Relaxed crystal structures

La5PSe4 (I4/mmm), relaxed in r2SCAN+rVV10:
{"group": "I4/mmm", "cell": {"a": 4.293, "c": 30.365}, "sites": [["La", "2a", 0, 0, 0], ["La", "4e", 0, 0, 0.2014], ["La", "4e", 0, 0, 0.4033], ["P", "2b", 0, 0, 0.5], ["Se", "4e", 0, 0, 0.1006], ["Se", "4e", 0, 0, 0.3016]]}

Th5PSe4 (I4/mmm), relaxed in r2SCAN+rVV10:
{"group": "I4/mmm", "cell": {"a": 4.176, "c": 29.547}, "sites": [["Th", "2a", 0, 0, 0], ["Th", "4e", 0, 0, 0.2014], ["Th", "4e", 0, 0, 0.4035], ["P", "2b", 0, 0, 0.5], ["Se", "4e", 0, 0, 0.1006], ["Se", "4e", 0, 0, 0.3018]]}

La5PTe4 (I4/mmm), relaxed in r2SCAN+rVV10:
{"group": "I4/mmm", "cell": {"a": 4.502, "c": 32.069}, "sites": [["La", "2a", 0, 0, 0], ["La", "4e", 0, 0, 0.204], ["La", "4e", 0, 0, 0.4098], ["P", "2b", 0, 0, 0.5], ["Te", "4e", 0, 0, 0.101], ["Te", "4e", 0, 0, 0.3052]]}

La5PTe4 (I4/mmm), relaxed in r2SCAN:
{"group": "I4/mmm", "cell": {"a": 4.523, "c": 32.24}, "sites": [["La", "2a", 0, 0, 0], ["La", "4e", 0, 0, 0.2039], ["La", "4e", 0, 0, 0.4101], ["P", "2b", 0, 0, 0.5], ["Te", "4e", 0, 0, 0.1009], ["Te", "4e", 0, 0, 0.3051]]}
